Relaxed structures from a DFT study of HF adsorbed on Si0.5Ge0.5(100), with OH on each dimer's Si and H on its Ge, on alternate sides of the row

They can include metastable forms and reference structures, such as a clean host or a free molecule. Learned potentials proposed many of the starting structures, and made any amorphous part.

A slab (FGe28H25O4Si28), relaxed in r2SCAN+rVV10 with the first 32 atoms held:
86
Lattice="11.0667 0 0 0 11.0667 0 0 0 28" pbc="T T F"
H 3.598 0.842 5.015
H 9.121 0.841 5.006
H 4.704 1.916 5.021
H 10.257 1.954 5.036
H 0.807 3.582 5.037
H 6.372 3.599 5.017
H 1.93 4.685 5.029
H 7.483 4.721 5.046
H 9.133 6.326 5.044
H 3.584 6.371 5
H 4.724 7.489 5.036
H 10.237 7.505 5.044
H 0.831 9.102 5.049
H 6.342 9.119 5.042
H 1.928 10.234 5.017
H 7.467 10.225 5.018
Ge 2.767 0 5.959
Ge 8.3 0 5.959
Si 0 2.767 5.959
Ge 5.533 2.767 5.959
Ge 2.767 5.533 5.959
Si 8.3 5.533 5.959
Si 0 8.3 5.959
Si 5.533 8.3 5.959
Si 1.383 1.383 7.343
Ge 6.917 1.383 7.343
Si 4.15 4.15 7.343
Ge 9.683 4.15 7.343
Si 1.383 6.917 7.343
Si 6.917 6.917 7.343
Ge 4.15 9.683 7.343
Ge 9.683 9.683 7.343
Si 2.722 2.81 8.675
Si 0.047 5.517 8.703
Ge 5.539 5.527 8.72
Ge 2.757 8.273 8.742
Si 8.257 8.304 8.689
Si 5.546 11.052 8.715
Ge 0 0.042 8.758
Ge 8.333 2.739 8.788
Ge 4.117 1.392 9.989
Ge 9.661 6.901 9.991
Si 1.366 4.134 10.133
Si 6.937 4.16 10.067
Si 1.395 9.695 10.053
Si 9.719 1.396 10.225
Ge 4.168 6.91 10.217
Ge 6.902 9.669 10.164
Ge 5.528 2.785 11.382
Si 8.279 5.543 11.368
Ge 11.052 8.324 11.37
Si 2.765 11.055 11.351
Si 0.035 2.769 11.572
Ge 2.733 5.488 11.616
Si 5.543 8.296 11.631
Ge 8.342 11.057 11.626
Si 1.451 1.29 12.81
Si 4.07 9.747 12.815
Ge 6.846 1.44 12.931
Ge 9.634 4.228 12.857
Si 6.989 6.846 12.851
Ge 1.292 6.979 12.928
Si 9.766 9.607 12.913
Ge 4.23 4.098 12.977
Si 4.994 0.435 14.056
Ge 3.26 2.171 14.136
Si 10.533 6.03 14.14
Ge 8.805 7.777 14.124
Ge 2.245 8.891 14.117
Si 0.479 10.61 14.071
Ge 7.77 3.332 14.174
Si 6.068 5.106 14.163
H 2.842 2.464 15.59
H 8.189 2.964 15.608
H 8.397 8.143 15.558
F 5.548 8.354 15.613
H 2.641 8.557 15.565
O 5.381 10.869 15.588
O 11.061 11.056 15.596
O 5.734 5.542 15.715
O 10.883 5.471 15.661
H 5.504 9.316 15.68
H 5.63 6.49 15.873
H 5.958 0.333 16.145
H 0.552 0.624 16.055
H 0.223 6.091 16.272

A slab (FGe28H25O4Si28), relaxed in r2SCAN+rVV10 with the first 32 atoms held:
86
Lattice="11.0667 0 0 0 11.0667 0 0 0 28" pbc="T T F"
H 3.598 0.842 5.015
H 9.121 0.841 5.006
H 4.704 1.916 5.021
H 10.257 1.954 5.036
H 0.807 3.582 5.037
H 6.372 3.599 5.017
H 1.93 4.685 5.029
H 7.483 4.721 5.046
H 9.133 6.326 5.044
H 3.584 6.371 5
H 4.724 7.489 5.036
H 10.237 7.505 5.044
H 0.831 9.102 5.049
H 6.342 9.119 5.042
H 1.928 10.234 5.017
H 7.467 10.225 5.018
Ge 2.767 0 5.959
Ge 8.3 0 5.959
Si 0 2.767 5.959
Ge 5.533 2.767 5.959
Ge 2.767 5.533 5.959
Si 8.3 5.533 5.959
Si 0 8.3 5.959
Si 5.533 8.3 5.959
Si 1.383 1.383 7.343
Ge 6.917 1.383 7.343
Si 4.15 4.15 7.343
Ge 9.683 4.15 7.343
Si 1.383 6.917 7.343
Si 6.917 6.917 7.343
Ge 4.15 9.683 7.343
Ge 9.683 9.683 7.343
Si 2.719 2.81 8.674
Si 0.042 5.518 8.702
Ge 5.541 5.528 8.721
Ge 2.755 8.277 8.742
Si 8.255 8.306 8.69
Si 5.547 11.048 8.712
Ge 0 0.044 8.76
Ge 8.336 2.737 8.788
Ge 4.112 1.382 9.98
Ge 9.659 6.905 9.994
Si 1.355 4.132 10.129
Si 6.942 4.16 10.066
Si 1.396 9.699 10.058
Si 9.717 1.394 10.23
Ge 4.17 6.916 10.214
Ge 6.905 9.674 10.168
Ge 5.536 2.766 11.359
Si 8.287 5.537 11.376
Ge 11.05 8.329 11.372
Si 2.768 11.055 11.358
Si 0.028 2.768 11.58
Ge 2.718 5.501 11.595
Si 5.539 8.31 11.633
Ge 8.341 11.061 11.641
Si 1.446 1.288 12.812
Si 6.99 6.854 12.846
Si 4.08 9.763 12.835
Ge 6.827 1.436 12.94
Ge 4.191 4.064 12.912
Ge 9.647 4.243 12.883
Ge 1.299 6.991 12.922
Si 9.766 9.603 12.927
Si 4.997 0.434 14.114
Ge 3.255 2.166 14.131
Si 6.015 5.08 14.062
Ge 8.812 7.76 14.143
Ge 2.26 8.884 14.124
Si 0.489 10.602 14.081
Ge 7.758 3.341 14.164
Si 10.575 6.045 14.174
H 2.83 2.521 15.569
H 8.121 3.013 15.625
O 5.403 5.535 15.58
H 8.369 8.136 15.569
H 2.663 8.542 15.566
O 5.358 10.941 15.634
O 0.003 11.05 15.603
F 2.849 5.573 15.726
H 3.809 5.587 15.736
O 10.982 5.643 15.718
H 0.863 5.586 15.9
H 0.616 0.519 16.113
H 5.936 6.141 16.105
H 5.874 0.454 16.199

A slab (FGe28H25O4Si28), relaxed in r2SCAN+rVV10 with the first 32 atoms held:
86
Lattice="11.0667 0 0 0 11.0667 0 0 0 28" pbc="T T F"
H 3.598 0.842 5.015
H 9.121 0.841 5.006
H 4.704 1.916 5.021
H 10.257 1.954 5.036
H 0.807 3.582 5.037
H 6.372 3.599 5.017
H 1.93 4.685 5.029
H 7.483 4.721 5.046
H 9.133 6.326 5.044
H 3.584 6.371 5
H 4.724 7.489 5.036
H 10.237 7.505 5.044
H 0.831 9.102 5.049
H 6.342 9.119 5.042
H 1.928 10.234 5.017
H 7.467 10.225 5.018
Ge 2.767 0 5.959
Ge 8.3 0 5.959
Si 0 2.767 5.959
Ge 5.533 2.767 5.959
Ge 2.767 5.533 5.959
Si 8.3 5.533 5.959
Si 0 8.3 5.959
Si 5.533 8.3 5.959
Si 1.383 1.383 7.343
Ge 6.917 1.383 7.343
Si 4.15 4.15 7.343
Ge 9.683 4.15 7.343
Si 1.383 6.917 7.343
Si 6.917 6.917 7.343
Ge 4.15 9.683 7.343
Ge 9.683 9.683 7.343
Si 2.723 2.808 8.675
Si 0.048 5.516 8.7
Ge 5.539 5.527 8.722
Ge 2.755 8.276 8.741
Si 8.255 8.307 8.688
Si 5.546 11.052 8.715
Ge 0 0.042 8.761
Ge 8.334 2.737 8.787
Ge 4.115 1.388 9.991
Ge 9.665 6.906 9.985
Si 1.364 4.132 10.13
Si 6.936 4.154 10.067
Si 1.398 9.699 10.058
Si 9.716 1.395 10.228
Ge 4.167 6.915 10.214
Ge 6.904 9.674 10.166
Ge 5.541 2.765 11.385
Si 8.29 5.538 11.355
Ge 11.051 8.327 11.37
Si 2.772 11.051 11.362
Ge 8.334 -0.001 11.637
Si 0.037 2.766 11.572
Ge 2.725 5.497 11.606
Si 5.534 8.309 11.628
Si 1.453 1.291 12.814
Si 7.001 6.859 12.82
Si 4.083 9.76 12.84
Ge 9.639 4.229 12.856
Ge 1.289 6.982 12.929
Si 9.766 9.613 12.912
Ge 6.822 1.417 12.964
Ge 4.208 4.08 12.95
Ge 3.264 2.162 14.143
Si 6.077 5.089 14.064
Si 10.529 6.035 14.138
Ge 8.804 7.781 14.12
Ge 2.252 8.887 14.115
Si 0.485 10.605 14.074
Si 4.991 0.419 14.154
Ge 7.778 3.318 14.163
H 2.822 2.509 15.581
H 8.164 3.019 15.621
O 5.724 5.734 15.598
H 8.38 8.14 15.551
H 2.628 8.549 15.568
O 0.006 11.041 15.602
O 10.873 5.494 15.668
H 5.558 7.279 15.711
F 5.463 8.237 15.661
O 5.312 11.057 15.711
H 5.446 10.112 15.869
H 0.59 0.563 16.087
H 5.294 5.159 16.237
H 0.095 6.154 16.304
